Relaxed structures: F-43m GaSb(110) on F-43m YNiSb(110)

1 cell of GaSb(110) on 1 of YNiSb(110), with [1-10] along [1-10]; the film is strained by +3.3% and +3.3% in the plane and −1.7% along its normal. The learned potential PET-MAD placed the film on the substrate, for up to three pairs of terminations. DFT then relaxed up to 6 Å on each side of the interface, with the rest of the substrate held and the rest of the film rigid, and the same atoms of each slab alone.

The interface (11 Ga, 10 Ni, 21 Sb and 10 Y atoms), relaxed in r2SCAN+rVV10:
52
Lattice="4.4633 0 0 0 6.312 0 0 0 57.6" pbc="T T F"
Sb 2.232 0.065 6.891
Y 2.229 3.201 6.951
Ni 4.46 1.512 7.142
Sb 4.461 3.168 9.177
Ni 2.231 4.711 9.194
Y 0.001 6.306 9.2
Sb 2.232 0 11.426
Ni 0 1.578 11.426
Y 2.232 3.156 11.426
Y 0 0 13.658
Sb 0 3.156 13.658
Ni 2.232 4.734 13.658
Sb 2.232 0 15.89
Ni 0 1.578 15.89
Y 2.232 3.156 15.89
Y 0 0 18.121
Sb 0 3.156 18.121
Ni 2.232 4.734 18.121
Sb 2.232 0 20.353
Ni 0 1.578 20.353
Y 2.232 3.156 20.353
Y 0 0.003 22.573
Sb 0 3.162 22.582
Ni 2.232 4.738 22.582
Sb 2.232 0.001 24.789
Ni 0.001 1.589 24.801
Y 2.232 3.157 24.827
Y 0.001 0.029 26.981
Ni 2.232 4.778 27.024
Sb 0.001 3.239 27.051
Sb 2.233 6.277 29.196
Ga 0.001 1.726 29.349
Sb 0.001 3.282 31.448
Ga 2.233 4.809 31.392
Sb 2.232 0.095 33.527
Ga 0 1.627 33.542
Sb 0 3.255 35.657
Ga 2.232 4.796 35.657
Sb 2.232 0.099 37.781
Ga 0.001 1.64 37.781
Sb 0 3.255 39.905
Ga 2.232 4.796 39.905
Sb 2.232 0.099 42.029
Ga 0.001 1.64 42.029
Sb 0 3.255 44.153
Ga 2.232 4.796 44.153
Sb 2.235 0.084 46.286
Ga 0.004 1.633 46.275
Sb 0.004 3.288 48.388
Ga 2.238 4.824 48.473
Ga 4.46 1.199 49.992
Sb 2.228 6.241 50.739

The strained slab of F-43m GaSb(110) alone (11 Ga and 11 Sb atoms), relaxed in r2SCAN+rVV10:
22
Lattice="4.4633 0 0 0 6.312 0 0 0 35.84" pbc="T T F"
Sb 2.226 6.244 7.087
Ga 4.458 1.202 7.833
Sb 0.002 3.292 9.437
Ga 2.236 4.827 9.352
Sb 2.233 0.087 11.539
Ga 0.003 1.637 11.549
Sb 4.462 3.258 13.672
Ga 2.23 4.799 13.672
Sb 2.23 0.102 15.796
Ga 4.462 1.643 15.796
Sb 4.462 3.258 17.92
Ga 2.23 4.799 17.92
Sb 2.23 0.102 20.044
Ga 4.462 1.643 20.044
Sb 4.462 3.258 22.168
Ga 2.23 4.799 22.168
Sb 2.233 0.087 24.301
Ga 0.003 1.637 24.29
Sb 0.002 3.292 26.403
Ga 2.236 4.827 26.488
Ga 4.458 1.202 28.007
Sb 2.226 6.244 28.753
